Relaxed point defects in ZnTiO3 (R3c)

Each is one defect in a periodic cell, named by the atoms that it adds and removes. Nearby atoms may have rearranged, and its site needn't be the most stable one. Unless it was free, the lattice is the bulk crystal's, which may come from another functional.

Ir in place of one Ti atom (IrO48Ti15Zn16, charge -1), loosely relaxed in r2SCAN:
80
Lattice="-5.0826 -8.8034 0 -10.1652 0 0 -5.0826 -2.9345 -9.1681" pbc="T T T"
Ti -17.78 -10.26 -8.447
Ti -12.719 -10.262 -8.45
Ti -15.254 -5.884 -8.448
Ti -10.17 -5.869 -8.43
O -14.365 -10.463 -7.563
O -12.061 -8.755 -7.56
O -17.127 -8.738 -7.559
O -14.251 -7.208 -7.566
O -9.181 -7.192 -7.555
O -11.805 -6.057 -7.552
O -6.719 -6.065 -7.562
O -9.51 -4.357 -7.552
O -11.718 -2.786 -7.564
O -9.228 -10.4 -7.538
O -14.559 -4.414 -7.546
O -6.705 -2.794 -7.55
Zn -15.247 -8.803 -6.88
Zn -10.192 -8.783 -6.835
Zn -12.681 -4.387 -6.837
Zn -7.628 -4.432 -6.835
Ir -5.083 -2.937 -6.289
Ti -12.714 -7.336 -6.142
Ti -7.625 -7.345 -6.143
Ti -10.162 -2.933 -6.145
O -15.897 -10.22 -5.257
O -13.699 -8.661 -5.26
O -16.145 -7.532 -5.263
O -11.075 -7.504 -5.266
O -8.289 -5.838 -5.261
O -11.133 -4.26 -5.263
O -8.541 -3.119 -5.254
O -10.842 -10.133 -5.218
O -8.594 -8.649 -5.247
O -13.356 -5.838 -5.247
O -6.132 -4.322 -5.217
O -13.527 -3.148 -5.21
Zn -7.631 -10.266 -4.608
Zn -15.24 -5.864 -4.606
Zn -7.624 -1.476 -4.605
Zn -10.165 -5.867 -4.54
Ti -15.252 -8.802 -3.85
Ti -10.198 -8.847 -3.871
Ti -12.734 -4.354 -3.873
Ti -7.572 -4.402 -3.873
O -6.719 -8.991 -2.963
O -14.595 -7.293 -2.962
O -9.527 -7.291 -2.972
O -11.716 -5.711 -2.974
O -9.254 -4.602 -2.976
O -6.972 -2.881 -2.953
O -9.182 -1.321 -2.967
O -4.091 -1.32 -2.954
O -11.818 -8.981 -2.937
O -6.639 -5.742 -2.939
O -4.183 -4.599 -2.949
O -12.038 -2.88 -2.937
Zn -12.699 -7.306 -2.306
Zn -7.655 -7.343 -2.305
Zn -10.145 -2.957 -2.309
Zn -5.082 -2.934 -2.303
Ti -10.169 -5.873 -1.595
Ti -5.094 -5.867 -1.566
Ti -7.621 -1.464 -1.562
Ti -2.543 -1.481 -1.565
O -13.368 -8.763 -0.663
O -8.273 -8.759 -0.679
O -11.15 -7.188 -0.68
O -6.062 -7.195 -0.662
O -13.61 -6.067 -0.682
O -8.527 -6.063 -0.689
O -10.814 -4.357 -0.682
O -5.738 -4.354 -0.672
O -8.61 -2.79 -0.683
O -3.528 -2.795 -0.674
O -11.068 -1.654 -0.67
O -5.983 -1.659 -0.677
Zn -15.252 -8.807 -0.062
Zn -10.164 -8.798 -0.003
Zn -12.703 -4.407 -0.005
Zn -7.632 -4.407 -0.001

Ir in place of one Ti atom (IrO48Ti15Zn16, charge +1, atomic moments summing to 1.9 μB), loosely relaxed in r2SCAN:
80
Lattice="-5.0826 -8.8034 0 -10.1652 0 0 -5.0826 -2.9345 -9.1681" pbc="T T T"
Zn -10.153 -2.937 -9.166
Ti -12.726 -10.245 -8.451
Ti -15.275 -5.897 -8.454
Ti -17.764 -10.268 -8.442
Ti -10.168 -5.858 -8.45
O -14.347 -10.462 -7.557
O -17.135 -8.75 -7.552
O -14.255 -7.184 -7.558
O -9.149 -7.163 -7.569
O -11.797 -6.085 -7.558
O -9.536 -4.343 -7.556
O -9.266 -10.422 -7.53
O -12.046 -8.785 -7.533
O -6.699 -6.052 -7.534
O -14.575 -4.323 -7.516
O -11.735 -2.788 -7.55
O -6.664 -2.839 -7.538
Zn -15.247 -8.802 -6.871
Zn -10.158 -8.731 -6.89
Zn -12.652 -4.426 -6.85
Zn -7.676 -4.439 -6.849
Ir -5.097 -2.93 -6.273
Ti -12.715 -7.346 -6.137
Ti -7.62 -7.343 -6.137
Ti -10.165 -2.928 -6.135
O -10.833 -10.284 -5.251
O -15.896 -10.216 -5.26
O -13.695 -8.661 -5.26
O -8.63 -8.662 -5.269
O -11.059 -7.55 -5.268
O -16.152 -7.531 -5.261
O -13.349 -5.823 -5.259
O -8.288 -5.828 -5.253
O -11.158 -4.255 -5.26
O -6.082 -4.298 -5.26
O -8.536 -3.124 -5.251
O -13.592 -3.118 -5.24
Zn -17.788 -10.264 -4.602
Zn -15.239 -5.874 -4.577
Zn -10.181 -5.868 -4.577
Zn -7.652 -1.47 -4.553
Ti -15.259 -8.799 -3.851
Ti -10.15 -8.779 -3.834
Ti -12.719 -4.398 -3.843
Ti -7.63 -4.407 -3.848
O -11.802 -8.997 -2.987
O -6.722 -8.998 -2.966
O -14.601 -7.289 -2.964
O -11.711 -5.725 -2.961
O -6.639 -5.724 -2.966
O -9.263 -4.595 -2.952
O -4.179 -4.598 -2.952
O -12.053 -2.888 -2.965
O -6.974 -2.885 -2.97
O -9.178 -1.313 -2.962
O -4.094 -1.319 -2.974
O -9.506 -7.289 -2.946
Zn -12.708 -7.336 -2.303
Zn -7.612 -7.336 -2.289
Zn -10.163 -2.929 -2.31
Zn -5.084 -2.931 -2.312
Ti -10.171 -5.867 -1.555
Ti -5.082 -5.855 -1.562
Ti -7.614 -1.477 -1.561
Ti -2.553 -1.477 -1.566
O -8.261 -8.762 -0.667
O -13.347 -8.748 -0.677
O -11.144 -7.189 -0.664
O -6.078 -7.19 -0.675
O -13.617 -6.075 -0.669
O -8.526 -6.058 -0.661
O -5.737 -4.352 -0.674
O -10.819 -4.348 -0.652
O -8.611 -2.771 -0.66
O -3.526 -2.792 -0.681
O -11.061 -1.667 -0.677
O -5.977 -1.656 -0.686
Zn -15.245 -8.799 -0.186
Zn -7.625 -4.388 0
Zn -2.56 -4.414 -0.001

Ir in place of one Ti atom (IrO48Ti15Zn16, charge +3, atomic moments summing to 1.9 μB), loosely relaxed in r2SCAN:
80
Lattice="-5.0826 -8.8034 0 -10.1652 0 0 -5.0826 -2.9345 -9.1681" pbc="T T T"
Zn -10.141 -2.955 -9.167
Ti -12.742 -10.226 -8.466
Ti -15.285 -5.926 -8.47
Ti -10.168 -5.861 -8.472
Ti -17.743 -10.27 -8.445
O -14.247 -7.181 -7.556
O -9.126 -7.142 -7.576
O -11.789 -6.124 -7.572
O -9.573 -4.332 -7.569
O -14.341 -10.468 -7.548
O -9.32 -10.45 -7.506
O -17.145 -8.753 -7.548
O -12.021 -8.812 -7.499
O -6.686 -6.017 -7.505
O -14.555 -4.312 -7.482
O -11.773 -2.786 -7.506
O -6.625 -2.843 -7.506
Zn -15.249 -8.801 -6.866
Zn -10.134 -8.688 -6.895
Zn -12.613 -4.473 -6.875
Zn -7.727 -4.438 -6.885
Ir -5.088 -2.949 -6.272
Ti -12.716 -7.357 -6.141
Ti -7.606 -7.337 -6.136
Ti -10.173 -2.92 -6.133
O -10.847 -10.31 -5.287
O -15.902 -10.22 -5.255
O -13.694 -8.658 -5.259
O -8.646 -8.665 -5.287
O -16.146 -7.526 -5.261
O -11.058 -7.546 -5.256
O -13.342 -5.788 -5.285
O -5.99 -4.243 -5.261
O -8.513 -3.156 -5.278
O -13.663 -3.072 -5.263
O -8.267 -5.809 -5.249
O -11.17 -4.255 -5.249
Zn -10.167 -5.866 -4.609
Zn -7.616 -10.235 -4.549
Zn -15.217 -5.895 -4.544
Zn -7.668 -1.479 -4.548
Ti -15.253 -8.801 -3.856
Ti -10.15 -8.74 -3.825
Ti -12.674 -4.439 -3.817
Ti -7.685 -4.417 -3.823
O -11.801 -9.001 -2.997
O -6.721 -9.004 -2.967
O -14.606 -7.288 -2.964
O -6.634 -5.713 -2.992
O -4.174 -4.601 -2.984
O -12.061 -2.884 -2.986
O -6.972 -2.886 -2.995
O -9.173 -1.311 -2.966
O -4.099 -1.319 -3
O -9.497 -7.275 -2.925
O -11.717 -5.744 -2.928
O -9.283 -4.588 -2.922
Zn -12.726 -7.362 -2.29
Zn -7.59 -7.334 -2.299
Zn -10.178 -2.903 -2.303
Zn -5.081 -2.938 -2.335
Ti -5.08 -5.848 -1.562
Ti -7.606 -1.483 -1.568
Ti -2.568 -1.477 -1.565
Ti -10.173 -5.876 -1.526
O -8.25 -8.765 -0.656
O -13.346 -8.749 -0.667
O -6.092 -7.184 -0.681
O -13.63 -6.088 -0.658
O -5.737 -4.35 -0.685
O -8.62 -2.762 -0.661
O -3.528 -2.795 -0.692
O -11.063 -1.674 -0.668
O -5.978 -1.659 -0.695
O -11.144 -7.202 -0.629
O -8.521 -6.049 -0.632
O -10.835 -4.36 -0.626
Zn -15.251 -8.795 -0.293
Zn -7.62 -4.365 -0.007
Zn -2.58 -4.421 -0.002

Ir in place of one Ti atom (IrO48Ti15Zn16, charge -2, atomic moments summing to 0.9 μB), loosely relaxed in r2SCAN:
80
Lattice="-5.0826 -8.8034 0 -10.1652 0 0 -5.0826 -2.9345 -9.1681" pbc="T T T"
Zn -15.244 -11.726 -9.166
Zn -12.726 -7.354 -9.167
Ti -17.779 -10.256 -8.471
Ti -12.71 -10.263 -8.466
Ti -15.26 -5.885 -8.451
Ti -10.178 -5.872 -8.437
O -14.256 -7.21 -7.561
O -9.184 -7.192 -7.551
O -6.721 -6.061 -7.551
O -11.712 -2.791 -7.552
O -14.355 -10.464 -7.541
O -9.244 -10.401 -7.544
O -17.13 -8.733 -7.547
O -12.059 -8.741 -7.548
O -11.809 -6.055 -7.546
O -14.558 -4.42 -7.54
O -9.517 -4.365 -7.55
O -6.716 -2.817 -7.549
Zn -15.249 -8.809 -6.882
Zn -10.187 -8.793 -6.845
Zn -12.68 -4.384 -6.838
Zn -7.64 -4.431 -6.837
Ir -5.083 -2.939 -6.287
Ti -7.626 -7.351 -6.151
Ti -10.182 -2.926 -6.169
Ti -12.709 -7.349 -6.15
O -13.695 -8.665 -5.252
O -16.143 -7.535 -5.257
O -11.073 -7.505 -5.256
O -8.293 -5.845 -5.258
O -15.901 -10.215 -5.247
O -10.847 -10.137 -5.215
O -8.599 -8.654 -5.24
O -13.359 -5.842 -5.247
O -11.137 -4.272 -5.243
O -6.125 -4.332 -5.209
O -13.523 -3.143 -5.214
O -8.544 -3.14 -5.24
Zn -7.632 -10.268 -4.603
Zn -15.238 -5.871 -4.602
Zn -7.631 -1.494 -4.615
Zn -10.162 -5.864 -4.533
Ti -15.257 -8.809 -3.855
Ti -10.204 -8.846 -3.878
Ti -12.725 -4.364 -3.899
Ti -7.576 -4.396 -3.897
O -6.721 -8.989 -2.958
O -14.597 -7.298 -2.962
O -9.526 -7.297 -2.967
O -11.718 -5.723 -2.957
O -9.256 -4.611 -2.958
O -9.186 -1.325 -2.963
O -11.823 -8.983 -2.934
O -6.649 -5.747 -2.936
O -4.183 -4.603 -2.937
O -12.042 -2.872 -2.932
O -6.972 -2.876 -2.949
O -4.094 -1.322 -2.95
Zn -12.706 -7.311 -2.297
Zn -7.658 -7.344 -2.291
Zn -10.152 -2.962 -2.316
Zn -5.082 -2.937 -2.312
Ti -10.178 -5.866 -1.611
Ti -5.106 -5.851 -1.591
Ti -7.622 -1.473 -1.567
Ti -2.541 -1.493 -1.57
O -13.373 -8.777 -0.658
O -8.279 -8.769 -0.677
O -11.158 -7.198 -0.674
O -6.069 -7.196 -0.654
O -13.624 -6.081 -0.669
O -8.539 -6.077 -0.675
O -10.823 -4.354 -0.67
O -5.75 -4.345 -0.665
O -8.613 -2.8 -0.68
O -3.53 -2.803 -0.666
O -11.063 -1.65 -0.664
O -5.981 -1.657 -0.671
Zn -15.254 -8.794 -0.041
Zn -12.712 -4.422 -0.006

Ir in place of one Ti atom (IrO48Ti15Zn16, atomic moments summing to 0.9 μB), loosely relaxed in r2SCAN:
80
Lattice="-5.0826 -8.8034 0 -10.1652 0 0 -5.0826 -2.9345 -9.1681" pbc="T T T"
Ti -12.722 -10.25 -8.45
Ti -15.265 -5.892 -8.451
Ti -17.77 -10.265 -8.447
Ti -10.169 -5.866 -8.437
O -14.352 -10.462 -7.558
O -17.133 -8.748 -7.556
O -14.257 -7.193 -7.561
O -9.168 -7.182 -7.559
O -11.802 -6.071 -7.555
O -9.522 -4.35 -7.555
O -11.723 -2.783 -7.557
O -9.254 -10.416 -7.535
O -12.057 -8.765 -7.55
O -6.711 -6.059 -7.55
O -14.563 -4.369 -7.535
O -6.676 -2.812 -7.546
Zn -15.248 -8.803 -6.871
Zn -10.176 -8.763 -6.85
Zn -12.67 -4.406 -6.848
Zn -7.649 -4.431 -6.843
Ir -5.088 -2.934 -6.272
Ti -12.713 -7.338 -6.138
Ti -7.626 -7.344 -6.138
Ti -10.164 -2.934 -6.14
O -15.894 -10.22 -5.258
O -13.701 -8.657 -5.261
O -8.606 -8.654 -5.252
O -16.148 -7.534 -5.263
O -11.068 -7.525 -5.268
O -8.284 -5.83 -5.26
O -11.149 -4.258 -5.265
O -8.538 -3.127 -5.254
O -10.847 -10.193 -5.232
O -13.353 -5.83 -5.25
O -6.098 -4.304 -5.226
O -13.564 -3.128 -5.22
Zn -17.788 -10.266 -4.604
Zn -15.241 -5.872 -4.599
Zn -10.17 -5.867 -4.557
Zn -7.636 -1.472 -4.599
Ti -10.176 -8.823 -3.853
Ti -12.728 -4.376 -3.857
Ti -7.596 -4.399 -3.857
Ti -15.253 -8.801 -3.85
O -11.809 -8.989 -2.956
O -6.72 -8.996 -2.963
O -14.597 -7.291 -2.962
O -9.52 -7.291 -2.967
O -11.717 -5.715 -2.969
O -6.639 -5.734 -2.952
O -9.257 -4.599 -2.969
O -6.974 -2.886 -2.953
O -9.178 -1.318 -2.966
O -4.095 -1.32 -2.958
O -4.18 -4.598 -2.949
O -12.046 -2.884 -2.95
Zn -12.702 -7.322 -2.306
Zn -7.638 -7.34 -2.302
Zn -10.153 -2.944 -2.31
Zn -5.083 -2.934 -2.296
Ti -10.169 -5.871 -1.578
Ti -5.09 -5.862 -1.565
Ti -7.617 -1.47 -1.564
Ti -2.548 -1.481 -1.565
O -13.357 -8.756 -0.668
O -8.266 -8.76 -0.674
O -11.148 -7.19 -0.674
O -6.071 -7.191 -0.668
O -13.614 -6.072 -0.676
O -8.527 -6.06 -0.678
O -10.817 -4.354 -0.669
O -5.738 -4.354 -0.671
O -8.613 -2.78 -0.673
O -3.527 -2.795 -0.675
O -11.066 -1.663 -0.672
O -5.981 -1.658 -0.678
Zn -15.25 -8.804 -0.144
Zn -10.157 -8.803 -0.002
Zn -7.63 -4.395 -0.002
Zn -2.548 -4.412 -0.002

Ir in place of one Ti atom (IrO48Ti15Zn16, charge +2, atomic moments summing to 2.8 μB), loosely relaxed in r2SCAN:
80
Lattice="-5.0826 -8.8034 0 -10.1652 0 0 -5.0826 -2.9345 -9.1681" pbc="T T T"
Zn -7.648 -7.348 -9.165
Zn -10.148 -2.946 -9.167
Ti -12.734 -10.234 -8.455
Ti -15.272 -5.905 -8.455
Ti -10.169 -5.864 -8.463
Ti -17.754 -10.269 -8.449
O -14.346 -10.467 -7.553
O -14.255 -7.187 -7.556
O -9.139 -7.153 -7.57
O -11.792 -6.11 -7.568
O -9.559 -4.338 -7.565
O -9.309 -10.441 -7.508
O -17.144 -8.756 -7.549
O -12.042 -8.793 -7.523
O -6.695 -6.031 -7.524
O -14.555 -4.329 -7.513
O -11.758 -2.782 -7.528
O -6.629 -2.835 -7.518
Zn -15.251 -8.803 -6.866
Zn -10.155 -8.704 -6.889
Zn -12.631 -4.457 -6.877
Zn -7.706 -4.437 -6.88
Ir -5.084 -2.944 -6.262
Ti -12.719 -7.349 -6.138
Ti -7.615 -7.341 -6.136
Ti -10.169 -2.925 -6.135
O -10.841 -10.279 -5.265
O -15.903 -10.222 -5.255
O -13.697 -8.661 -5.26
O -8.633 -8.659 -5.271
O -16.148 -7.53 -5.261
O -11.06 -7.545 -5.263
O -13.345 -5.805 -5.268
O -8.268 -5.809 -5.255
O -11.167 -4.256 -5.258
O -6.018 -4.257 -5.273
O -13.637 -3.085 -5.275
O -8.514 -3.143 -5.273
Zn -7.62 -10.243 -4.559
Zn -15.225 -5.891 -4.556
Zn -10.167 -5.868 -4.596
Zn -7.656 -1.471 -4.547
Ti -15.254 -8.801 -3.85
Ti -10.152 -8.761 -3.828
Ti -12.685 -4.43 -3.826
Ti -7.664 -4.405 -3.828
O -11.802 -8.999 -2.988
O -6.719 -8.999 -2.961
O -14.602 -7.289 -2.962
O -6.633 -5.715 -2.988
O -4.177 -4.595 -2.982
O -12.061 -2.888 -2.985
O -6.974 -2.887 -2.978
O -9.176 -1.316 -2.966
O -4.095 -1.316 -2.982
O -9.503 -7.279 -2.937
O -11.713 -5.737 -2.944
O -9.275 -4.59 -2.939
Zn -12.717 -7.353 -2.294
Zn -7.602 -7.333 -2.294
Zn -10.176 -2.917 -2.301
Zn -5.081 -2.932 -2.319
Ti -5.082 -5.855 -1.561
Ti -7.614 -1.48 -1.56
Ti -2.562 -1.477 -1.563
Ti -10.17 -5.872 -1.536
O -8.254 -8.764 -0.657
O -13.351 -8.748 -0.673
O -6.082 -7.188 -0.677
O -13.624 -6.078 -0.662
O -8.521 -6.057 -0.65
O -5.737 -4.353 -0.683
O -8.615 -2.769 -0.66
O -3.528 -2.796 -0.687
O -11.064 -1.678 -0.68
O -5.98 -1.658 -0.689
O -11.149 -7.197 -0.645
O -10.825 -4.358 -0.641
Zn -15.252 -8.807 -0.228
Zn -7.624 -4.379 -0.002
